Relaxed structures from a DFT study of these cases:
- an O vacancy with added F near the interface of amorphous Al2O3 on β-Ga2O3(-201)
- an O vacancy near the interface of amorphous Al2O3 on β-Ga2O3(-201)

They can include metastable forms and reference structures, such as a clean host or a free molecule. Learned potentials proposed many of the starting structures, and made any amorphous part.

A periodic cell (Al48Ga60O161, charge +2), relaxed in r2SCAN:
269
Lattice="10.5862 0 0 0.3246 10.5813 0 0 0 25.3893" pbc="T T T"
Al 0.46 9.925 0.035
Ga 5.971 8.675 0.134
Ga 3.68 6.652 0.217
Ga 7.833 0.136 0.43
Ga 9.882 2.249 0.354
Ga 1.691 4.227 0.447
O 3.381 4.85 0.82
O 5.448 6.939 0.793
O 7.606 9.069 1.045
O 0.987 2.665 1.096
O 0.397 5.506 1.082
O 4.765 9.945 1.107
O 9.593 0.463 1.187
O 3.885 1.903 1.239
O 6.213 4.008 1.156
O 8.388 6.127 1.172
O 6.656 1.425 1.266
O 2.615 7.685 1.288
O 10.489 8.485 1.318
O 1.851 10.423 1.318
O 8.829 3.377 1.425
Ga 6.468 5.879 2.015
Ga 4.35 3.755 2.077
Ga 2.086 1.594 2.231
Ga 1.044 7.178 2.241
Ga 8.697 8.018 2.191
Ga 3.219 9.27 2.163
Ga 5.08 0.785 2.412
Ga 7.282 2.891 2.476
Ga 9.393 4.938 2.481
Ga 10.849 10.107 2.634
O 4.952 5.3 3.125
O 2.779 3.202 3.167
O 7.132 7.352 3.166
O 3.33 0.381 3.299
O 5.519 2.518 3.332
O 9.905 6.709 3.267
O 7.678 4.628 3.364
O 2.078 6.033 3.435
O 4.294 8.193 3.427
O 1.5 8.828 3.411
O 0.639 1.068 3.5
O 9.27 9.438 3.473
O 6.461 10.259 3.525
O 8.327 1.766 3.618
O 10.526 3.93 3.592
Ga 3.797 6.493 3.932
Ga 5.999 8.533 4.007
Ga 10.018 2.258 4.146
Ga 1.672 4.353 4.054
Ga 7.804 0.098 4.158
Ga 3.216 0.528 5.144
Ga 9.775 6.884 5.128
Ga 5.405 2.646 5.179
Ga 7.581 4.765 5.202
Ga 1.405 8.959 5.241
O 4.909 0.97 5.745
O 7.087 3.089 5.786
O 9.276 5.218 5.757
O 0.861 7.293 5.767
O 3.083 9.449 5.774
O 4.256 3.841 5.938
O 1.513 4.496 5.928
O 6.439 5.972 5.936
O 3.691 6.613 5.853
O 5.891 8.72 5.904
O 7.707 0.262 6.011
O 2.08 1.719 5.957
O 9.883 2.388 6.006
O 8.638 8.055 5.97
O 10.819 10.165 6.001
Ga 2.696 3.263 6.937
Ga 4.878 5.397 6.905
Ga 1.934 6.232 6.931
Ga 7.081 7.488 6.948
Ga 4.136 8.356 6.919
Ga 0.528 1.141 6.974
Ga 8.133 2.024 7.021
Ga 10.312 4.141 6.975
Ga 9.258 9.593 6.985
Ga 6.285 10.483 6.97
O 9.336 0.775 8.032
O 6.572 1.444 8.044
O 0.942 2.908 7.981
O 3.142 5.033 7.966
O 0.392 5.644 8.023
O 5.317 7.138 7.963
O 2.578 7.767 7.961
O 7.492 9.237 8.012
O 4.764 9.886 8.007
O 8.769 3.556 8.055
O 1.566 0.079 8.223
O 3.718 2.213 8.197
O 5.915 4.365 8.207
O 8.102 6.433 8.24
O 10.287 8.538 8.246
Ga 3.272 0.514 8.719
Ga 5.403 2.687 8.694
Ga 1.422 8.957 8.719
Ga 7.609 4.759 8.798
Ga 9.812 6.845 8.755
Ga 0.817 3.068 9.82
Ga 3.011 5.191 9.814
Ga 5.223 7.277 9.808
Ga 9.261 0.889 9.883
Ga 7.425 9.352 9.859
O 0.366 1.377 10.393
O 2.507 3.52 10.393
O 4.691 5.634 10.438
O 6.904 7.69 10.446
O 9.088 9.807 10.478
O 3.212 0.664 10.599
O 5.291 2.833 10.585
O 1.861 6.373 10.641
O 9.699 6.978 10.646
O 4.103 8.467 10.643
O 1.327 9.093 10.591
O 10.254 4.201 10.705
O 7.505 4.85 10.685
O 8.109 2.027 10.776
O 6.351 10.562 10.766
Ga 1.457 0.292 11.519
Ga 6.424 1.666 11.539
Ga 3.549 2.463 11.609
Ga 7.942 6.577 11.639
Ga 2.517 7.894 11.615
Ga 10.176 8.72 11.616
Ga 4.722 10.001 11.646
Ga 5.729 4.578 11.673
Ga 0.304 5.787 11.658
Ga 8.744 3.587 11.75
O 2.038 1.855 12.607
O 4.178 3.982 12.649
O 2.944 9.639 12.625
O 10.815 10.258 12.551
O 4.807 1.195 12.684
O 6.961 3.248 12.731
O 6.368 6.08 12.714
O 8.614 8.151 12.65
O 9.139 5.393 12.766
O 0.699 7.558 12.788
O 9.842 2.498 12.947
O 1.366 4.781 12.852
O 5.761 8.914 12.904
O 3.465 6.893 12.955
Ga 0.928 3.124 13.361
Ga 3.039 5.186 13.463
Ga 5.156 7.26 13.452
Ga 7.415 8.927 13.65
Ga 10.122 0.87 13.799
Al 2.762 9.778 14.377
Al 4.658 1.216 14.491
Al 6.91 3.349 14.538
Al 9.136 5.519 14.576
Al 0.529 7.682 14.614
O 1.228 0.427 14.885
O 6.32 1.699 14.908
O 4.397 10.178 14.929
O 8.552 3.908 15.055
O 10.756 6.006 15.114
O 9.028 0.895 15.223
O 0.739 2.99 15.213
O 5.677 4.504 15.191
O 2.1 8.346 15.172
O 3.527 2.335 15.321
O 2.902 5.087 15.267
O 7.971 6.726 15.262
O 5.333 7.378 15.308
O 7.253 9.502 15.319
O 9.916 8.759 15.474
Al 6.41 6.044 15.905
Al 1.846 1.777 15.974
Al 4.056 3.909 16.099
Al 7.234 0.716 16.162
Al 5.494 9.055 16.204
Al 9.61 2.825 16.251
Al 1.346 5.18 16.447
Al 10.253 10.33 16.432
Al 8.408 8.215 16.495
O 5.586 0.16 17.028
O 7.905 2.33 16.977
Al 2.285 8.358 16.991
O 0.051 1.408 17.107
O 10.453 4.209 17.203
O 1.46 6.816 17.329
O 3.908 9.073 17.261
O 8.632 10.249 17.33
O 2.62 4.168 17.41
O 6.931 5.258 17.38
O 6.712 8.098 17.366
O 1.006 9.549 17.439
O 2.568 1.055 17.484
O 5.069 3.531 17.655
O 9.276 7.156 17.73
Al 4.053 0.168 17.919
Al 6.939 3.406 18.09
Al 1.057 0.515 18.302
Al 8.185 5.909 18.409
Al 3.775 4.117 18.723
Al 0.314 7.372 18.742
Al 7.728 0.505 18.939
Al 10.199 4.085 18.945
O 8.439 4.215 18.987
O 6.589 1.897 19.144
Al 6.586 8.24 19.159
O 10.681 5.719 19.58
O 2.067 7.893 19.598
O 4.334 0.44 19.657
O 4.139 5.559 19.653
O 7.449 6.777 19.749
O 4.879 8.334 19.71
O 0.464 2.837 19.838
O 7.502 9.597 19.767
O 9.128 0.672 19.913
O 10.274 8.572 19.92
O 1.156 0.165 19.951
O 3.458 2.922 19.981
Al 3.57 7.168 20.129
Al 5.181 2.065 20.284
Al 1.924 3.049 20.833
Al 4.391 9.71 20.805
Al 10.517 1.252 20.933
O 5.791 3.709 20.947
Al 1.211 9.093 20.857
Al 9.046 9.566 20.918
Al 5.004 5.286 21.342
Al 0.304 5.796 21.339
Al 7.963 6.471 21.433
O 1.644 4.635 21.678
O 9.22 5.212 21.846
O 4.063 6.844 21.803
O 2.892 9.405 21.763
O 8.637 8.005 21.948
O 10.592 10.212 21.928
O 5.387 1.456 21.965
O 1.557 1.8 21.96
O 0.893 7.31 21.999
O 6.379 6.219 22.094
O 5.525 9.3 22.086
O 9.489 2.189 22.242
O 8.134 10.534 22.328
Al 6.146 0.05 22.755
Al 5.594 3.117 22.764
O 4.268 4.378 22.752
Al 5.463 7.627 22.842
Al 8.88 3.71 22.913
Al 9.246 0.634 23.239
Al 2.635 4.739 23.181
O 7.179 3.682 23.485
Al 3.089 9.391 23.562
Al 1.73 1.7 23.689
Al 0.97 7.355 23.74
Al 8.616 8.268 23.704
O 6.904 7.948 24
O 3.047 0.511 24.1
O 2.053 3.386 24.159
O 2.178 6.113 24.218
O 9.859 7.019 24.247
O 4.249 8.136 24.192
O 1.513 8.937 24.265
O 0.229 1.011 24.366
O 5.26 2.398 24.405
O 9.747 4.125 24.418
O 9.405 9.712 24.415
O 6.189 10.482 24.507
O 8.257 1.66 24.682
Al 4.479 0.953 25.147
Al 6.807 2.861 25.145
Al 9.579 5.637 25.307

A periodic cell (Al48Ga60O161, charge -1, net moment 1 μB), relaxed in r2SCAN:
269
Lattice="10.5862 0 0 0.3246 10.5813 0 0 0 25.3893" pbc="T T T"
Al 0.464 9.931 0.031
Ga 5.972 8.681 0.123
Ga 3.682 6.654 0.22
Ga 9.88 2.25 0.349
Ga 7.832 0.144 0.419
Ga 1.693 4.231 0.449
O 3.384 4.851 0.811
O 5.453 6.94 0.775
O 7.61 9.073 1.026
O 0.987 2.663 1.079
O 0.405 5.514 1.064
O 4.767 9.952 1.094
O 9.594 0.467 1.174
O 3.884 1.907 1.234
O 6.209 4.017 1.154
O 8.393 6.133 1.157
O 6.656 1.434 1.254
O 2.611 7.694 1.276
O 10.493 8.493 1.304
O 1.85 10.427 1.31
O 8.811 3.385 1.397
Ga 6.46 5.883 2.021
Ga 4.345 3.759 2.087
Ga 2.08 1.598 2.234
Ga 1.044 7.186 2.248
Ga 8.693 8.023 2.188
Ga 3.217 9.273 2.169
Ga 5.071 0.789 2.421
Ga 7.274 2.896 2.483
Ga 9.384 4.945 2.479
Ga 10.846 10.11 2.633
O 4.942 5.308 3.121
O 7.124 7.359 3.149
O 2.764 3.211 3.153
O 3.32 0.381 3.296
O 5.509 2.522 3.33
O 9.9 6.715 3.257
O 7.67 4.635 3.356
O 2.079 6.029 3.423
O 4.293 8.185 3.414
O 1.496 8.83 3.408
O 0.631 1.076 3.485
O 9.261 9.446 3.452
O 6.461 10.251 3.506
O 8.332 1.761 3.595
O 10.527 3.924 3.565
Ga 3.791 6.493 3.965
Ga 5.992 8.53 4.026
Ga 1.665 4.357 4.076
Ga 7.797 0.098 4.167
Ga 10.014 2.262 4.161
Ga 9.757 6.884 5.136
Ga 3.197 0.525 5.159
Ga 5.382 2.65 5.193
Ga 7.562 4.772 5.21
Ga 1.387 8.956 5.253
O 4.9 0.96 5.723
O 9.269 5.207 5.735
O 0.854 7.28 5.749
O 7.079 3.083 5.757
O 3.073 9.436 5.76
O 4.226 3.846 5.938
O 1.492 4.492 5.941
O 6.412 5.974 5.938
O 3.668 6.612 5.872
O 5.868 8.719 5.91
O 7.691 0.263 6.007
O 2.058 1.72 5.96
O 9.869 2.39 6.008
O 8.613 8.061 5.956
O 10.797 10.169 5.988
Ga 4.856 5.391 6.937
Ga 0.51 1.134 6.993
Ga 8.11 2.029 7.025
Ga 2.678 3.256 6.97
Ga 10.289 4.145 6.999
Ga 1.904 6.236 6.966
Ga 7.06 7.491 6.965
Ga 4.105 8.359 6.954
Ga 9.241 9.588 6.997
Ga 6.259 10.485 6.984
O 9.32 0.775 8.02
O 6.549 1.448 8.023
O 0.919 2.899 7.998
O 8.737 3.566 8.041
O 3.113 5.024 7.988
O 0.359 5.656 8.026
O 5.288 7.131 7.979
O 2.538 7.778 7.978
O 7.469 9.234 8.005
O 4.728 9.893 8.008
O 1.547 0.066 8.233
O 3.713 2.193 8.207
O 5.899 4.338 8.208
O 8.091 6.426 8.229
O 10.275 8.528 8.243
Ga 3.244 0.509 8.783
Ga 5.394 2.666 8.763
Ga 7.582 4.765 8.823
Ga 9.787 6.847 8.812
Ga 1.392 8.96 8.792
Ga 5.184 7.264 9.841
Ga 9.215 0.894 9.873
Ga 0.788 3.041 9.853
Ga 2.984 5.158 9.853
Ga 7.373 9.354 9.865
O 0.32 1.354 10.422
O 2.486 3.476 10.407
O 4.675 5.6 10.435
O 6.874 7.682 10.436
O 9.051 9.805 10.455
O 5.274 2.802 10.634
O 4.037 8.449 10.647
O 5.928 0 10.68
O 3.152 0.646 10.651
O 8.039 2.061 10.695
O 10.215 4.216 10.663
O 7.472 4.875 10.698
O 1.842 6.332 10.694
O 9.681 6.977 10.684
O 1.275 9.086 10.658
Ga 6.425 1.602 11.606
Ga 1.34 0.275 11.663
Ga 3.508 2.428 11.663
Ga 8.675 3.642 11.69
Ga 5.69 4.563 11.71
Ga 0.27 5.749 11.702
Ga 7.904 6.649 11.74
Ga 2.48 7.87 11.679
Ga 10.107 8.723 11.7
Ga 4.667 9.986 11.653
O 4.776 1.197 12.725
O 1.986 1.803 12.659
O 6.91 3.267 12.743
O 4.125 3.968 12.665
O 6.337 6.075 12.724
O 8.534 8.19 12.684
O 2.893 9.615 12.686
O 10.691 10.292 12.652
O 9.121 5.403 12.794
O 0.707 7.522 12.806
O 9.638 2.49 12.863
O 1.284 4.644 12.877
O 5.777 8.99 12.858
O 3.506 6.862 12.965
Ga 8.977 0.775 13.298
Ga 0.755 2.949 13.388
Ga 7.506 9.583 13.357
Ga 2.96 5.163 13.457
Ga 5.218 7.341 13.458
Al 4.682 1.209 14.53
Al 6.896 3.374 14.542
Al 2.799 9.731 14.451
Al 9.146 5.495 14.612
Al 0.572 7.641 14.612
O 4.455 10.157 14.945
O 6.331 1.732 14.97
O 8.545 3.876 15.083
O 0.194 5.975 15.129
O 1.308 0.245 15.161
O 9.081 0.988 15.186
O 0.738 2.916 15.224
O 5.673 4.517 15.214
O 2.174 8.233 15.17
O 2.885 5.055 15.271
O 8.021 6.673 15.329
O 5.344 7.383 15.315
O 7.278 9.506 15.252
O 3.542 2.309 15.362
O 9.999 8.756 15.404
Al 6.434 6.071 15.912
Al 1.862 1.722 16.012
Al 7.332 0.66 16.115
Al 4.065 3.902 16.097
Al 5.586 9.064 16.15
Al 9.642 2.716 16.198
Al 10.513 10.364 16.15
Al 1.36 5.153 16.444
Al 8.461 8.304 16.411
Al 2.351 8.308 16.973
O 5.648 0.143 17.059
O 0.11 1.374 17.126
O 7.97 2.256 17.072
O 10.479 4.173 17.184
O 8.732 10.2 17.248
O 6.757 8.093 17.338
O 3.958 9.051 17.258
O 2.647 4.164 17.43
O 6.919 5.254 17.397
O 1.514 6.779 17.351
O 1.044 9.452 17.456
O 2.608 1.039 17.551
O 5.094 3.511 17.667
O 9.313 7.194 17.7
Al 4.098 0.141 17.913
Al 6.974 3.405 18.092
Al 1.078 0.423 18.283
Al 8.206 5.949 18.355
Al 3.809 4.109 18.723
Al 0.326 7.426 18.682
Al 7.798 0.542 18.813
Al 10.216 4.106 18.914
O 8.462 4.26 18.983
Al 6.631 8.277 19.108
O 6.625 1.915 19.174
O 10.708 5.747 19.554
O 2.108 7.909 19.623
O 4.369 0.44 19.665
O 4.172 5.557 19.658
O 7.483 6.81 19.719
O 4.926 8.338 19.709
O 7.544 9.639 19.709
O 9.145 0.692 19.889
O 0.463 2.876 19.861
O 10.3 8.585 19.921
O 1.168 0.172 19.955
O 3.486 2.935 20.004
Al 3.611 7.174 20.11
Al 5.214 2.062 20.279
Al 1.937 3.067 20.823
Al 4.414 9.71 20.794
Al 10.528 1.275 20.902
Al 1.231 9.102 20.85
Al 9.055 9.608 20.866
O 5.814 3.717 20.97
Al 5.03 5.295 21.339
Al 0.328 5.82 21.302
Al 7.988 6.497 21.392
O 1.666 4.658 21.671
O 9.241 5.238 21.831
O 4.091 6.859 21.795
O 2.916 9.426 21.768
O 8.644 8.034 21.926
O 10.601 10.239 21.918
O 5.394 1.471 21.976
O 1.573 1.821 21.957
O 0.905 7.325 21.998
O 6.409 6.236 22.073
O 5.551 9.313 22.077
O 9.497 2.21 22.234
O 8.145 10.555 22.313
Al 6.162 0.066 22.745
Al 5.609 3.131 22.766
O 4.29 4.406 22.765
Al 5.485 7.641 22.826
Al 8.892 3.735 22.895
Al 9.261 0.646 23.217
Al 2.649 4.754 23.175
O 7.195 3.699 23.489
Al 3.104 9.408 23.56
Al 1.739 1.715 23.682
Al 0.98 7.367 23.733
Al 8.628 8.284 23.678
O 6.918 7.958 23.989
O 3.058 0.528 24.1
O 2.063 3.401 24.152
O 2.195 6.132 24.207
O 9.867 7.034 24.236
O 4.27 8.159 24.18
O 1.526 8.95 24.257
O 0.239 1.021 24.355
O 5.276 2.413 24.408
O 9.758 4.146 24.399
O 9.415 9.722 24.398
O 6.202 10.493 24.497
O 8.264 1.665 24.669
Al 4.494 0.965 25.15
Al 6.825 2.876 25.153
Al 9.588 5.651 25.297

A periodic cell (Al48Ga60O161, charge +1, net moment 1 μB), relaxed in r2SCAN:
269
Lattice="10.5862 0 0 0.3246 10.5813 0 0 0 25.3893" pbc="T T T"
Al 0.465 9.93 0.035
Ga 5.972 8.678 0.135
Ga 3.681 6.653 0.218
Ga 7.834 0.139 0.428
Ga 9.884 2.25 0.357
Ga 1.692 4.231 0.445
O 3.382 4.85 0.82
O 5.45 6.937 0.789
O 7.609 9.071 1.043
O 0.99 2.667 1.091
O 0.402 5.512 1.079
O 4.767 9.943 1.109
O 9.597 0.464 1.185
O 3.886 1.903 1.24
O 6.209 4.011 1.163
O 8.391 6.13 1.169
O 6.656 1.426 1.268
O 2.615 7.685 1.288
O 10.493 8.486 1.316
O 1.855 10.421 1.316
O 8.818 3.379 1.414
Ga 6.461 5.877 2.021
Ga 4.346 3.753 2.083
Ga 2.085 1.591 2.231
Ga 1.045 7.175 2.244
Ga 8.696 8.016 2.191
Ga 3.22 9.266 2.168
Ga 5.078 0.78 2.417
Ga 7.276 2.888 2.483
Ga 9.387 4.938 2.48
Ga 10.85 10.101 2.634
O 4.946 5.298 3.13
O 2.774 3.199 3.162
O 7.128 7.35 3.163
O 3.328 0.373 3.301
O 5.513 2.511 3.336
O 9.902 6.706 3.264
O 7.673 4.626 3.361
O 2.077 6.023 3.431
O 4.294 8.181 3.428
O 1.501 8.822 3.41
O 0.638 1.065 3.49
O 9.268 9.435 3.465
O 6.461 10.246 3.52
O 8.33 1.756 3.606
O 10.527 3.92 3.574
Ga 3.791 6.485 3.949
Ga 5.995 8.524 4.019
Ga 10.018 2.252 4.143
Ga 1.668 4.345 4.061
Ga 7.802 0.09 4.158
Ga 9.768 6.87 5.131
Ga 3.215 0.504 5.154
Ga 5.394 2.629 5.189
Ga 7.571 4.756 5.205
Ga 1.401 8.94 5.247
O 4.91 0.945 5.737
O 9.274 5.197 5.735
O 7.085 3.071 5.763
O 0.861 7.27 5.753
O 3.082 9.422 5.769
O 4.239 3.822 5.937
O 1.508 4.47 5.927
O 6.423 5.955 5.941
O 3.676 6.594 5.864
O 5.879 8.703 5.911
O 7.702 0.246 6.005
O 2.078 1.698 5.954
O 9.884 2.371 5.994
O 8.625 8.044 5.957
O 10.814 10.151 5.987
Ga 4.864 5.371 6.923
Ga 1.923 6.215 6.943
Ga 4.119 8.34 6.946
Ga 0.529 1.116 6.975
Ga 8.124 2.006 7.006
Ga 2.693 3.232 6.956
Ga 10.309 4.12 6.969
Ga 7.069 7.478 6.956
Ga 9.252 9.575 6.984
Ga 6.273 10.465 6.986
O 9.339 0.758 8.006
O 6.567 1.425 8.026
O 0.936 2.875 7.978
O 8.755 3.541 8.017
O 3.122 5.001 7.973
O 0.379 5.631 7.998
O 5.293 7.11 7.971
O 2.557 7.755 7.977
O 7.484 9.219 8.01
O 4.745 9.868 8.016
O 1.565 0.055 8.23
O 3.723 2.171 8.208
O 5.901 4.316 8.197
O 8.104 6.408 8.205
O 10.29 8.518 8.227
Ga 5.405 2.643 8.745
Ga 3.263 0.486 8.786
Ga 7.594 4.741 8.765
Ga 9.808 6.827 8.754
Ga 1.407 8.947 8.761
Ga 0.809 3.012 9.826
Ga 2.985 5.132 9.831
Ga 5.185 7.235 9.828
Ga 9.24 0.873 9.852
Ga 7.401 9.327 9.875
O 0.339 1.333 10.417
O 2.497 3.452 10.398
O 4.672 5.57 10.417
O 6.884 7.647 10.393
O 9.08 9.79 10.444
O 5.292 2.757 10.622
O 10.226 4.197 10.595
O 7.477 4.841 10.639
O 9.704 6.96 10.62
O 1.303 9.079 10.635
O 3.186 0.607 10.654
O 8.06 2.038 10.666
O 1.847 6.323 10.655
O 4.085 8.413 10.704
O 6.296 10.523 10.74
Ga 1.384 0.256 11.638
Ga 6.457 1.571 11.608
Ga 3.53 2.376 11.634
Ga 8.697 3.62 11.634
Ga 0.277 5.728 11.634
Ga 7.911 6.564 11.601
Ga 10.145 8.715 11.65
Ga 5.683 4.514 11.676
Ga 2.474 7.854 11.661
Ga 4.744 9.931 11.729
O 4.124 3.917 12.647
O 8.584 8.105 12.577
O 10.704 10.273 12.646
O 4.803 1.136 12.725
O 2.01 1.779 12.65
O 6.926 3.255 12.703
O 9.127 5.376 12.69
O 6.313 6.039 12.666
O 2.923 9.588 12.685
O 9.683 2.525 12.834
O 1.26 4.634 12.84
O 0.7 7.535 12.79
O 3.409 6.793 12.957
O 5.823 8.81 12.96
Ga 9.057 0.825 13.275
Ga 0.79 2.941 13.372
Ga 2.93 5.082 13.435
Ga 5.089 7.204 13.444
Ga 7.46 8.532 13.867
Al 2.813 9.735 14.445
Al 4.707 1.188 14.536
Al 6.908 3.377 14.503
Al 9.135 5.52 14.487
Al 0.545 7.671 14.611
O 6.355 1.734 14.927
O 4.462 10.141 14.943
O 8.552 3.929 15.021
O 7.891 6.759 14.975
O 1.331 0.293 15.121
O 10.728 6.007 15.105
O 9.071 0.964 15.155
O 0.751 2.954 15.209
O 5.664 4.516 15.159
O 2.872 5.054 15.249
O 2.147 8.264 15.175
O 5.332 7.387 15.319
O 3.566 2.314 15.355
O 9.963 8.805 15.43
O 7.303 9.507 15.366
Al 6.433 6.056 15.815
Al 1.885 1.77 16.011
Al 7.331 0.751 16.139
Al 4.067 3.92 16.086
Al 10.628 10.424 16.051
Al 9.649 2.795 16.189
Al 5.539 9.085 16.215
Al 1.349 5.17 16.435
Al 8.492 8.565 16.694
O 5.6 0.203 17.03
O 7.963 2.356 16.986
Al 2.33 8.333 16.987
O 0.101 1.413 17.083
O 10.47 4.208 17.183
O 7.013 5.314 17.278
O 1.487 6.799 17.339
O 3.939 9.079 17.276
O 8.661 10.302 17.339
O 2.648 4.175 17.413
O 6.755 8.165 17.405
O 1.043 9.514 17.419
O 2.588 1.079 17.555
O 5.118 3.604 17.653
O 9.3 7.259 17.71
Al 4.073 0.185 17.928
Al 6.983 3.445 18.059
Al 1.045 0.473 18.284
Al 8.205 5.99 18.354
Al 3.806 4.145 18.718
Al 0.342 7.423 18.722
Al 7.751 0.547 18.915
Al 10.196 4.117 18.919
O 8.438 4.29 18.966
O 6.615 1.946 19.139
Al 6.588 8.28 19.179
O 10.679 5.758 19.559
O 2.078 7.913 19.61
O 4.368 0.462 19.673
O 4.156 5.584 19.665
O 7.463 6.808 19.729
O 4.886 8.357 19.736
O 0.452 2.882 19.848
O 7.514 9.638 19.773
O 1.148 0.185 19.949
O 9.125 0.704 19.933
O 10.285 8.601 19.923
O 3.483 2.953 19.982
Al 3.579 7.189 20.142
Al 5.211 2.091 20.282
Al 1.934 3.073 20.811
Al 4.398 9.739 20.814
Al 10.523 1.283 20.926
Al 1.215 9.122 20.859
Al 9.052 9.601 20.91
O 5.808 3.731 20.969
Al 5.014 5.304 21.348
Al 0.313 5.816 21.316
Al 7.976 6.489 21.408
O 1.658 4.66 21.665
O 9.23 5.231 21.838
O 4.067 6.861 21.818
O 2.897 9.43 21.769
O 1.57 1.827 21.949
O 8.642 8.024 21.939
O 10.601 10.237 21.935
O 5.406 1.479 21.971
O 0.897 7.324 21.998
O 6.392 6.247 22.078
O 5.528 9.324 22.098
O 9.498 2.21 22.252
O 8.143 10.547 22.34
Al 6.156 0.071 22.759
Al 5.606 3.138 22.771
O 4.281 4.402 22.767
Al 5.472 7.646 22.841
Al 8.89 3.733 22.911
Al 9.258 0.649 23.238
Al 2.64 4.755 23.174
O 7.191 3.702 23.497
Al 3.098 9.405 23.566
Al 1.736 1.716 23.678
Al 0.975 7.366 23.736
Al 8.621 8.284 23.693
O 6.911 7.96 24
O 3.055 0.527 24.099
O 2.055 3.401 24.152
O 2.186 6.126 24.218
O 9.863 7.034 24.245
O 4.259 8.153 24.197
O 1.522 8.946 24.265
O 0.239 1.021 24.365
O 5.272 2.412 24.411
O 9.756 4.145 24.416
O 9.413 9.721 24.415
O 6.198 10.495 24.512
O 8.263 1.666 24.684
Al 4.488 0.967 25.148
Al 6.821 2.874 25.153
Al 9.586 5.653 25.305
